Relaxed structures from a DFT study of V on Si's site at the Lomer edge dislocation in Si (Fd-3m)

They can include metastable forms and reference structures, such as a clean host or a free molecule. Learned potentials proposed many of the starting structures, and made any amorphous part.

The defect in the dipole's cell (Si559V, net moment 3 μB), relaxed in r2SCAN:
560
Lattice="19.118 -19.3038 -1.9265 19.1181 19.3038 1.9234 0 0 15.3992" pbc="T T T"
Si 19.185 -17.251 -0.003
Si 21.205 -15.869 -0.004
Si 17.376 -15.843 -0.003
Si 15.892 -11.676 0
Si 19.621 -11.744 -0.004
Si 23.465 -11.737 -0.004
Si 12.13 -11.54 0.015
Si 21.546 -10.351 -0.004
Si 25.447 -10.373 -0.004
Si 10.207 -10.277 0.003
Si 14.055 -10.283 0.003
Si 17.781 -10.317 -0.001
Si 8.275 -6.472 -0.004
Si 12.116 -6.469 -0.003
Si 15.826 -6.306 -0.002
Si 19.53 -6.194 -0.002
Si 23.393 -6.173 -0.002
Si 27.35 -6.036 -0.003
Si 31.272 -6.029 -0.004
Si 10.194 -5.236 -0.003
Si 6.491 -5.023 -0.003
Si 13.898 -5.019 -0.002
Si 17.579 -4.813 -0.002
Si 21.394 -4.808 -0.001
Si 25.285 -4.747 -0.002
Si 33.326 -4.721 -0.008
Si 29.309 -4.566 -0.004
Si 8.998 -1.24 -0.002
Si 11.382 -1.239 -0.001
Si 5.397 -0.762 -0.002
Si 14.979 -0.761 -0.003
Si 1.518 -0.703 -0.005
Si 18.852 -0.708 -0.003
Si 22.72 -0.676 0
Si 26.652 -0.587 0.016
Si 35.865 -0.64 -0.015
Si 18.844 -18.596 1.923
Si 17.574 -14.487 1.922
Si 21.39 -14.498 1.922
Si 19.526 -13.11 1.922
Si 23.392 -13.138 1.922
Si 15.826 -12.989 1.924
Si 10.195 -9.001 1.929
Si 14.054 -8.999 1.925
Si 17.783 -8.981 1.924
Si 21.548 -8.96 1.922
Si 25.448 -8.938 1.922
Si 29.314 -8.927 1.921
Si 8.263 -7.741 1.925
Si 12.129 -7.74 1.924
Si 15.897 -7.614 1.924
Si 19.627 -7.561 1.923
Si 23.466 -7.575 1.922
Si 27.375 -7.486 1.921
Si 10.191 -3.99 1.922
Si 6.579 -3.719 1.921
Si 13.804 -3.717 1.922
Si 17.389 -3.456 1.922
Si 21.213 -3.439 1.924
Si 25.152 -3.359 1.93
Si 33.431 -3.3 1.9
Si 29.306 -3.102 1.921
Si 8.502 -2.476 1.922
Si 11.88 -2.474 1.923
Si 4.979 -2.098 1.922
Si 15.402 -2.094 1.922
Si 19.199 -2.052 1.923
Si 23.055 -2.027 1.926
Si 35.549 -2.001 1.911
Si 27.047 -1.923 1.937
Si 31.53 -1.827 1.887
Si 7.934 1.895 1.923
Si 12.452 1.897 1.923
Si 3.929 2.02 1.924
Si 16.457 2.024 1.923
Si 20.317 2.054 1.923
Si 24.115 2.092 1.924
Si 34.501 2.108 1.92
Si 27.633 2.471 1.938
Si 31.004 2.457 1.933
Si 10.194 3.111 1.923
Si 6.038 3.342 1.923
Si 14.349 3.344 1.924
Si 18.3 3.437 1.924
Si 22.131 3.454 1.925
Si 25.718 3.711 1.929
Si 32.908 3.735 1.916
Si 8.258 7.482 1.923
Si 12.136 7.484 1.923
Si 16.046 7.57 1.922
Si 19.894 7.56 1.92
Si 23.639 7.604 1.913
Si 27.42 7.731 1.926
Si 10.196 8.926 1.923
Si 14.063 8.936 1.922
Si 17.966 8.956 1.921
Si 21.745 8.972 1.916
Si 25.484 8.986 1.909
Si 23.69 12.982 1.914
Si 16.104 13.149 1.922
Si 19.975 13.11 1.921
Si 18.109 14.502 1.921
Si 21.933 14.478 1.918
Si 29.329 3.978 1.979
Si 19.194 -17.251 3.848
Si 21.211 -15.868 3.847
Si 17.385 -15.843 3.847
Si 15.894 -11.677 3.848
Si 19.624 -11.743 3.847
Si 23.466 -11.736 3.847
Si 12.133 -11.545 3.849
Si 21.547 -10.351 3.847
Si 25.448 -10.372 3.847
Si 10.199 -10.286 3.849
Si 14.056 -10.284 3.848
Si 17.783 -10.317 3.848
Si 8.27 -6.466 3.849
Si 12.115 -6.464 3.848
Si 15.827 -6.302 3.848
Si 19.529 -6.194 3.848
Si 23.391 -6.177 3.85
Si 27.35 -6.038 3.846
Si 31.273 -6.031 3.845
Si 10.192 -5.234 3.849
Si 6.487 -5.018 3.848
Si 13.898 -5.016 3.848
Si 17.58 -4.81 3.848
Si 21.394 -4.809 3.849
Si 33.324 -4.717 3.831
Si 29.311 -4.571 3.844
Si 9 -1.243 3.848
Si 11.383 -1.242 3.849
Si 5.406 -0.767 3.849
Si 14.978 -0.762 3.848
Si 1.536 -0.714 3.849
Si 18.852 -0.708 3.848
Si 22.725 -0.669 3.849
Si 35.895 -0.663 3.845
Si 7.542 0.544 3.849
Si 12.842 0.547 3.848
Si 3.598 0.666 3.849
Si 16.788 0.67 3.848
Si 20.662 0.711 3.848
Si 34.089 0.771 3.846
Si 10.195 4.573 3.849
Si 6.167 4.74 3.848
Si 14.223 4.742 3.849
Si 18.118 4.809 3.848
Si 21.936 4.815 3.848
Si 25.616 5.021 3.848
Si 33.018 5.027 3.845
Si 8.231 6.034 3.848
Si 12.159 6.036 3.849
Si 16.116 6.169 3.849
Si 19.983 6.196 3.849
Si 23.69 6.307 3.849
Si 17.959 10.35 3.846
Si 21.734 10.314 3.842
Si 25.472 10.28 3.838
Si 14.06 10.372 3.847
Si 16.038 11.74 3.845
Si 19.886 11.738 3.844
Si 23.626 11.67 3.841
Si 12.132 11.824 3.847
Si 22.112 15.839 3.844
Si 18.276 15.88 3.842
Si 20.301 17.251 3.843
Si 25.282 -4.753 3.852
Si 26.666 -0.553 3.85
Si 31.96 -0.55 3.852
Si 24.537 0.761 3.85
Si 28.13 1.231 3.853
Si 30.512 1.234 3.858
Si 29.324 5.244 3.873
Si 27.402 6.466 3.857
Si 31.241 6.48 3.854
Si 18.843 -18.594 5.773
Si 17.575 -14.487 5.773
Si 21.39 -14.498 5.773
Si 19.526 -13.109 5.773
Si 23.392 -13.138 5.772
Si 15.826 -12.989 5.773
Si 10.194 -9 5.769
Si 14.054 -8.999 5.771
Si 17.782 -8.981 5.773
Si 21.546 -8.963 5.773
Si 25.448 -8.938 5.773
Si 29.315 -8.926 5.773
Si 8.262 -7.74 5.773
Si 12.129 -7.739 5.773
Si 15.897 -7.614 5.772
Si 19.626 -7.562 5.773
Si 23.464 -7.58 5.773
Si 27.376 -7.485 5.773
Si 10.193 -3.99 5.775
Si 6.581 -3.721 5.776
Si 13.805 -3.717 5.774
Si 17.39 -3.456 5.773
Si 21.216 -3.437 5.772
Si 25.161 -3.35 5.772
Si 33.461 -3.344 5.772
Si 29.312 -3.116 5.772
Si 8.504 -2.476 5.774
Si 11.881 -2.475 5.774
Si 4.983 -2.099 5.776
Si 15.403 -2.094 5.773
Si 19.2 -2.051 5.773
Si 23.058 -2.023 5.773
Si 35.564 -2.017 5.772
Si 27.057 -1.904 5.772
Si 31.566 -1.906 5.772
Si 7.937 1.895 5.774
Si 12.451 1.897 5.774
Si 3.934 2.02 5.774
Si 16.454 2.024 5.773
Si 20.313 2.055 5.773
Si 24.11 2.096 5.773
Si 34.516 2.101 5.771
Si 27.629 2.467 5.772
Si 31.009 2.476 5.773
Si 10.194 3.111 5.774
Si 6.041 3.342 5.774
Si 14.347 3.344 5.774
Si 18.296 3.439 5.774
Si 22.124 3.459 5.773
Si 25.711 3.715 5.773
Si 32.925 3.729 5.772
Si 29.317 3.982 5.772
Si 8.258 7.482 5.774
Si 12.134 7.485 5.774
Si 16.041 7.573 5.774
Si 19.883 7.566 5.774
Si 23.618 7.623 5.773
Si 27.385 7.755 5.773
Si 10.195 8.927 5.774
Si 14.06 8.938 5.774
Si 17.957 8.963 5.775
Si 21.729 8.986 5.774
Si 25.46 9.011 5.773
Si 23.687 12.983 5.771
Si 19.975 13.108 5.77
Si 16.102 13.152 5.764
Si 18.108 14.504 5.768
Si 21.931 14.48 5.771
Si 19.185 -17.25 7.699
Si 21.204 -15.868 7.699
Si 17.376 -15.842 7.699
Si 15.891 -11.677 7.697
Si 19.62 -11.745 7.699
Si 23.465 -11.737 7.698
Si 12.13 -11.54 7.682
Si 21.545 -10.352 7.699
Si 25.447 -10.373 7.698
Si 10.207 -10.277 7.694
Si 14.055 -10.283 7.694
Si 17.781 -10.317 7.697
Si 8.274 -6.472 7.702
Si 12.115 -6.469 7.701
Si 15.826 -6.305 7.699
Si 19.529 -6.194 7.697
Si 23.391 -6.176 7.694
Si 27.35 -6.037 7.698
Si 31.273 -6.03 7.7
Si 10.194 -5.236 7.7
Si 6.491 -5.022 7.702
Si 13.898 -5.019 7.699
Si 17.579 -4.812 7.698
Si 21.394 -4.809 7.696
Si 25.282 -4.753 7.692
Si 33.324 -4.716 7.714
Si 29.311 -4.57 7.701
Si 9.001 -1.242 7.699
Si 11.384 -1.24 7.699
Si 5.405 -0.765 7.7
Si 14.979 -0.761 7.698
Si 1.535 -0.711 7.7
Si 18.852 -0.708 7.698
Si 22.725 -0.669 7.697
Si 35.895 -0.662 7.698
Si 26.666 -0.553 7.694
Si 31.96 -0.55 7.692
Si 7.542 0.546 7.699
Si 12.843 0.548 7.699
Si 3.598 0.668 7.7
Si 16.788 0.671 7.698
Si 20.663 0.711 7.698
Si 24.537 0.761 7.696
Si 34.088 0.771 7.697
Si 28.13 1.231 7.69
Si 30.511 1.234 7.687
Si 10.195 4.573 7.699
Si 6.167 4.74 7.699
Si 14.223 4.742 7.699
Si 18.118 4.809 7.699
Si 21.936 4.815 7.699
Si 25.616 5.02 7.697
Si 33.019 5.027 7.699
Si 29.324 5.244 7.671
Si 8.231 6.035 7.699
Si 12.159 6.036 7.699
Si 16.115 6.17 7.699
Si 19.984 6.196 7.699
Si 23.69 6.307 7.697
Si 27.402 6.466 7.688
Si 31.241 6.48 7.69
Si 21.731 10.317 7.703
Si 25.47 10.282 7.707
Si 14.06 10.375 7.699
Si 17.953 10.359 7.7
Si 19.882 11.744 7.702
Si 23.624 11.673 7.704
Si 12.133 11.826 7.699
Si 16.031 11.754 7.7
Si 22.119 15.835 7.7
Si 18.287 15.869 7.698
Si 20.308 17.245 7.699
Si 18.817 -18.589 9.625
Si 17.566 -14.488 9.626
Si 21.383 -14.499 9.625
Si 19.522 -13.112 9.625
Si 23.389 -13.14 9.624
Si 15.834 -12.985 9.623
Si 10.201 -9.013 9.629
Si 14.054 -9.008 9.624
Si 17.784 -8.981 9.622
Si 21.549 -8.959 9.622
Si 25.449 -8.937 9.622
Si 29.315 -8.926 9.623
Si 8.271 -7.749 9.627
Si 12.131 -7.745 9.626
Si 15.895 -7.619 9.624
Si 19.628 -7.561 9.622
Si 23.467 -7.575 9.622
Si 27.376 -7.485 9.623
Si 10.192 -3.989 9.624
Si 6.58 -3.718 9.626
Si 13.804 -3.716 9.624
Si 17.389 -3.457 9.623
Si 21.213 -3.439 9.621
Si 25.152 -3.359 9.614
Si 33.43 -3.299 9.644
Si 29.306 -3.102 9.623
Si 8.503 -2.474 9.624
Si 11.881 -2.474 9.624
Si 4.979 -2.097 9.626
Si 15.402 -2.094 9.623
Si 19.199 -2.052 9.623
Si 23.055 -2.027 9.619
Si 35.548 -1.999 9.633
Si 27.047 -1.923 9.607
Si 7.934 1.896 9.624
Si 12.452 1.898 9.624
Si 3.928 2.021 9.625
Si 16.457 2.024 9.624
Si 20.317 2.054 9.623
Si 24.115 2.092 9.622
Si 34.501 2.109 9.622
Si 27.633 2.471 9.606
Si 31.004 2.457 9.612
Si 10.194 3.111 9.624
Si 6.038 3.342 9.624
Si 14.349 3.344 9.624
Si 18.3 3.437 9.623
Si 22.131 3.454 9.622
Si 25.718 3.71 9.616
Si 32.908 3.736 9.628
Si 29.329 3.978 9.565
Si 8.258 7.482 9.624
Si 12.136 7.485 9.624
Si 16.046 7.572 9.625
Si 19.892 7.563 9.625
Si 23.638 7.605 9.632
Si 27.419 7.732 9.618
Si 10.196 8.927 9.624
Si 14.063 8.937 9.624
Si 17.964 8.96 9.624
Si 21.744 8.974 9.629
Si 25.483 8.987 9.635
Si 23.689 12.983 9.633
Si 19.973 13.113 9.628
Si 16.101 13.154 9.634
Si 18.107 14.507 9.63
Si 21.932 14.48 9.63
Si 31.53 -1.826 9.657
Si 19.08 -17.23 11.548
Si 21.147 -15.867 11.547
Si 17.233 -15.826 11.548
Si 15.902 -11.676 11.548
Si 19.626 -11.742 11.547
Si 23.467 -11.736 11.547
Si 12.142 -11.571 11.548
Si 25.448 -10.372 11.547
Si 10.22 -10.305 11.548
Si 14.056 -10.295 11.548
Si 17.787 -10.314 11.548
Si 21.549 -10.349 11.547
Si 8.276 -6.47 11.549
Si 12.117 -6.468 11.548
Si 15.826 -6.306 11.548
Si 19.529 -6.195 11.547
Si 23.393 -6.173 11.547
Si 27.35 -6.036 11.547
Si 31.272 -6.029 11.548
Si 10.195 -5.235 11.549
Si 6.492 -5.022 11.549
Si 13.899 -5.018 11.548
Si 17.579 -4.813 11.547
Si 21.394 -4.809 11.547
Si 25.284 -4.747 11.546
Si 29.309 -4.566 11.548
Si 8.999 -1.239 11.549
Si 11.382 -1.239 11.549
Si 14.979 -0.761 11.548
Si 18.852 -0.709 11.549
Si 22.721 -0.676 11.546
Si 26.652 -0.587 11.528
Si 7.536 0.546 11.549
Si 12.843 0.547 11.549
Si 3.585 0.669 11.55
Si 16.789 0.67 11.548
Si 20.665 0.707 11.546
Si 24.544 0.736 11.531
Si 28.116 1.182 11.487
Si 10.196 4.573 11.549
Si 6.164 4.74 11.549
Si 14.231 4.742 11.549
Si 18.138 4.808 11.549
Si 21.977 4.808 11.55
Si 29.485 5.085 11.54
Si 8.231 6.034 11.549
Si 12.164 6.036 11.549
Si 16.128 6.167 11.549
Si 20.011 6.191 11.549
Si 27.542 6.4 11.507
Si 31.265 6.494 11.523
Si 21.736 10.316 11.55
Si 14.061 10.373 11.55
Si 33.326 -4.721 11.552
Si 5.398 -0.762 11.551
Si 1.518 -0.701 11.554
Si 35.865 -0.639 11.559
Si 31.894 -0.425 11.592
Si 34.046 0.794 11.557
Si 30.449 1.421 11.639
Si 25.695 4.994 11.554
Si 33.027 5.038 11.555
Si 23.747 6.289 11.561
Si 25.486 10.263 11.564
Si 17.961 10.35 11.551
Si 16.039 11.74 11.553
Si 19.887 11.74 11.55
Si 23.637 11.659 11.557
Si 12.132 11.824 11.55
Si 22.11 15.845 11.552
Si 18.274 15.883 11.555
Si 20.298 17.255 11.552
Si 18.817 -18.59 13.47
Si 17.567 -14.488 13.469
Si 21.383 -14.499 13.47
Si 19.522 -13.112 13.469
Si 23.389 -13.14 13.47
Si 15.835 -12.985 13.473
Si 10.201 -9.013 13.468
Si 14.053 -9.008 13.471
Si 17.784 -8.981 13.474
Si 21.549 -8.959 13.472
Si 25.449 -8.936 13.472
Si 29.314 -8.926 13.472
Si 8.271 -7.749 13.47
Si 12.131 -7.745 13.471
Si 15.895 -7.619 13.472
Si 19.628 -7.561 13.473
Si 23.467 -7.574 13.472
Si 27.376 -7.484 13.472
Si 10.192 -3.989 13.473
Si 6.58 -3.719 13.473
Si 13.804 -3.716 13.473
Si 17.389 -3.457 13.472
Si 21.214 -3.439 13.472
Si 25.16 -3.351 13.472
Si 33.441 -3.313 13.472
Si 29.311 -3.101 13.472
Si 8.503 -2.475 13.473
Si 11.88 -2.473 13.474
Si 4.98 -2.099 13.474
Si 15.402 -2.095 13.473
Si 19.199 -2.053 13.472
Si 23.056 -2.027 13.472
Si 35.553 -2.01 13.471
Si 27.056 -1.908 13.472
Si 31.548 -1.849 13.472
Si 7.92 1.898 13.473
Si 12.453 1.898 13.473
Si 3.888 2.026 13.474
Si 16.469 2.025 13.473
Si 24.161 2.049 13.472
Si 20.345 2.052 13.472
Si 34.255 2.175 13.472
Si 27.731 2.319 13.471
Si 10.189 3.113 13.473
Si 30.275 3.065 13.473
Si 6.016 3.343 13.473
Si 14.355 3.344 13.473
Si 18.319 3.436 13.473
Si 22.173 3.448 13.472
Si 25.784 3.646 13.472
Si 32.574 3.793 13.472
V 28.116 4.705 13.472
Si 8.259 7.482 13.474
Si 12.137 7.484 13.474
Si 16.049 7.57 13.474
Si 19.899 7.558 13.473
Si 23.636 7.611 13.472
Si 27.46 7.66 13.472
Si 10.197 8.926 13.474
Si 14.065 8.936 13.474
Si 25.516 8.941 13.472
Si 17.969 8.955 13.474
Si 21.744 8.977 13.473
Si 23.688 12.987 13.472
Si 16.103 13.149 13.475
Si 19.975 13.11 13.474
Si 18.108 14.502 13.475
Si 21.931 14.482 13.473
Si 30.449 1.42 15.306
Si 31.894 -0.425 15.352
Si 7.536 0.545 15.398
Si 12.843 0.548 15.398
Si 3.585 0.668 15.398
Si 16.79 0.67 15.397
Si 20.665 0.707 15.399
Si 24.544 0.737 15.414
Si 34.046 0.793 15.386
Si 10.196 4.573 15.398
Si 6.164 4.739 15.397
Si 14.231 4.741 15.398
Si 18.138 4.807 15.397
Si 21.977 4.806 15.396
Si 25.696 4.994 15.39
Si 33.028 5.038 15.388
Si 29.486 5.084 15.404
Si 8.231 6.033 15.397
Si 12.163 6.035 15.398
Si 16.128 6.166 15.397
Si 20.012 6.189 15.396
Si 23.747 6.289 15.383
Si 27.543 6.399 15.436
Si 31.265 6.493 15.42
Si 21.736 10.315 15.396
Si 25.486 10.263 15.381
Si 14.061 10.373 15.398
Si 17.961 10.35 15.397
Si 16.039 11.741 15.398
Si 19.887 11.739 15.397
Si 23.637 11.659 15.388
Si 12.132 11.825 15.398
Si 22.112 15.842 15.397
Si 18.279 15.876 15.398
Si 20.3 17.25 15.397
Si 28.116 1.182 15.456
